Relaxed structures from a DFT study of these cases:
- Co in place of one Ru atom in the top plane of the Ru(0001) surface
- Co in place of one Ru atom 2.1 Å below the Ru(0001) surface
- Co in place of one Ru atom 4.2 Å below the Ru(0001) surface

They can include metastable forms, forms that only their symmetry keeps from distorting, and reference structures, such as a clean host or a free molecule. Many lattices were held, and may come from another functional. Learned potentials proposed many of the starting structures, and made any amorphous part.

A slab (1 Co and 53 Ru atoms, net moment 1.6 μB), relaxed in rev-vdW-DF2 with the first 18 atoms held:
54
Lattice="8.127 0 0 -4.0635 7.0382 0 0 0 24.2" pbc="T T F"
Ru 0 1.564 5.5
Ru 2.709 1.564 5.5
Ru 5.418 1.564 5.5
Ru -1.355 3.91 5.5
Ru 1.354 3.91 5.5
Ru 4.064 3.91 5.5
Ru -2.709 6.256 5.5
Ru 0 6.256 5.5
Ru 2.709 6.256 5.5
Ru 1.355 0.782 7.637
Ru 4.064 0.782 7.637
Ru 6.772 0.782 7.637
Ru 0 3.128 7.637
Ru 2.709 3.128 7.637
Ru 5.418 3.128 7.637
Ru -1.355 5.474 7.637
Ru 1.355 5.474 7.637
Ru 4.064 5.474 7.637
Ru 0.001 1.564 9.758
Ru 2.709 1.564 9.758
Ru 5.418 1.564 9.755
Ru -1.354 3.909 9.755
Ru 1.355 3.91 9.755
Ru 4.064 3.909 9.755
Ru -2.709 6.256 9.758
Ru 0 6.256 9.755
Ru 2.71 6.256 9.755
Ru 1.356 0.78 11.923
Ru 4.067 0.779 11.921
Ru 6.772 0.779 11.921
Ru 0.001 3.129 11.921
Ru 2.711 3.129 11.921
Ru 5.419 3.126 11.922
Ru -1.352 5.471 11.921
Ru 1.356 5.472 11.93
Ru 4.063 5.471 11.921
Ru 0.004 1.56 14.055
Ru 2.71 1.56 14.055
Ru 5.42 1.575 14.055
Ru -1.364 3.9 14.055
Ru 1.357 3.908 14.065
Ru 4.078 3.9 14.055
Ru -2.706 6.255 14.056
Ru 0.003 6.252 14.065
Ru 2.711 6.253 14.064
Ru 1.358 0.78 16.115
Ru 4.07 0.775 16.107
Ru 6.772 0.775 16.107
Ru 0.004 3.131 16.107
Ru 2.712 3.131 16.108
Co 5.421 3.125 16.056
Ru -1.346 5.469 16.107
Ru 1.358 5.471 16.114
Ru 4.062 5.47 16.107

A slab (1 Co and 53 Ru atoms, net moment 1.2 μB), relaxed in rev-vdW-DF2 with the first 18 atoms held:
54
Lattice="8.127 0 0 -4.0635 7.0382 0 0 0 24.2" pbc="T T F"
Ru 0 1.564 5.5
Ru 2.709 1.564 5.5
Ru 5.418 1.564 5.5
Ru -1.355 3.91 5.5
Ru 1.354 3.91 5.5
Ru 4.064 3.91 5.5
Ru -2.709 6.256 5.5
Ru 0 6.256 5.5
Ru 2.709 6.256 5.5
Ru 1.355 0.782 7.637
Ru 4.064 0.782 7.637
Ru 6.772 0.782 7.637
Ru 0 3.128 7.637
Ru 2.709 3.128 7.637
Ru 5.418 3.128 7.637
Ru -1.355 5.474 7.637
Ru 1.355 5.474 7.637
Ru 4.064 5.474 7.637
Ru 0.001 1.561 9.755
Ru 2.71 1.561 9.755
Ru 5.418 1.563 9.763
Ru -1.355 3.91 9.755
Ru 1.355 3.909 9.755
Ru 4.066 3.91 9.755
Ru -2.708 6.255 9.754
Ru -0.001 6.256 9.755
Ru 2.711 6.256 9.755
Ru 1.356 0.776 11.918
Ru 4.079 0.788 11.924
Ru 6.76 0.788 11.924
Ru 0.003 3.127 11.917
Ru 2.709 3.127 11.917
Ru 5.419 3.11 11.924
Ru -1.356 5.474 11.918
Ru 1.356 5.471 11.917
Ru 4.068 5.475 11.918
Ru 0.002 1.562 14.048
Ru 2.712 1.562 14.047
Co 5.42 1.561 14.044
Ru -1.351 3.906 14.048
Ru 4.065 3.906 14.047
Ru 0.004 6.252 14.048
Ru 2.71 6.253 14.048
Ru 1.357 3.907 14.053
Ru -2.706 6.253 14.054
Ru 1.357 0.778 16.11
Ru 4.084 0.788 16.072
Ru 6.758 0.789 16.073
Ru 0.007 3.127 16.1
Ru 2.709 3.127 16.1
Ru 5.421 3.105 16.072
Ru -1.352 5.471 16.111
Ru 1.358 5.466 16.1
Ru 4.067 5.471 16.11

A slab (1 Co and 53 Ru atoms, net moment 0.1 μB), relaxed in rev-vdW-DF2 with the first 18 atoms held:
54
Lattice="8.127 0 0 -4.0635 7.0382 0 0 0 24.2" pbc="T T F"
Ru 0 1.564 5.5
Ru 2.709 1.564 5.5
Ru 5.418 1.564 5.5
Ru -1.355 3.91 5.5
Ru 1.354 3.91 5.5
Ru 4.064 3.91 5.5
Ru -2.709 6.256 5.5
Ru 0 6.256 5.5
Ru 2.709 6.256 5.5
Ru 1.355 0.782 7.637
Ru 4.064 0.782 7.637
Ru 6.772 0.782 7.637
Ru 0 3.128 7.637
Ru 2.709 3.128 7.637
Ru 5.418 3.128 7.637
Ru -1.355 5.474 7.637
Ru 1.355 5.474 7.637
Ru 4.064 5.474 7.637
Ru 0 1.564 9.748
Ru 5.418 1.564 9.748
Ru 2.709 6.256 9.748
Ru 2.709 1.58 9.764
Ru -1.354 3.912 9.751
Ru 1.369 3.901 9.764
Ru 4.05 3.902 9.764
Ru -2.706 6.254 9.751
Ru -0.002 6.254 9.751
Ru 1.354 0.784 11.909
Ru 4.064 0.784 11.909
Ru 6.773 0.782 11.909
Ru 0.001 3.126 11.909
Co 2.709 3.128 11.904
Ru 5.417 3.127 11.909
Ru -1.354 5.474 11.909
Ru 1.356 5.474 11.909
Ru 4.062 5.474 11.909
Ru 0 1.563 14.039
Ru 2.709 1.584 14.023
Ru 5.419 1.564 14.039
Ru -1.354 3.912 14.038
Ru 1.372 3.9 14.023
Ru 4.047 3.9 14.023
Ru -2.707 6.255 14.038
Ru -0.001 6.256 14.038
Ru 2.71 6.257 14.039
Ru 1.362 0.784 16.088
Ru 4.057 0.785 16.088
Ru 6.773 0.782 16.095
Ru 0.006 3.132 16.088
Ru 2.71 3.128 16.09
Ru 5.413 3.133 16.088
Ru -1.353 5.474 16.091
Ru 1.354 5.468 16.088
Ru 4.066 5.468 16.088
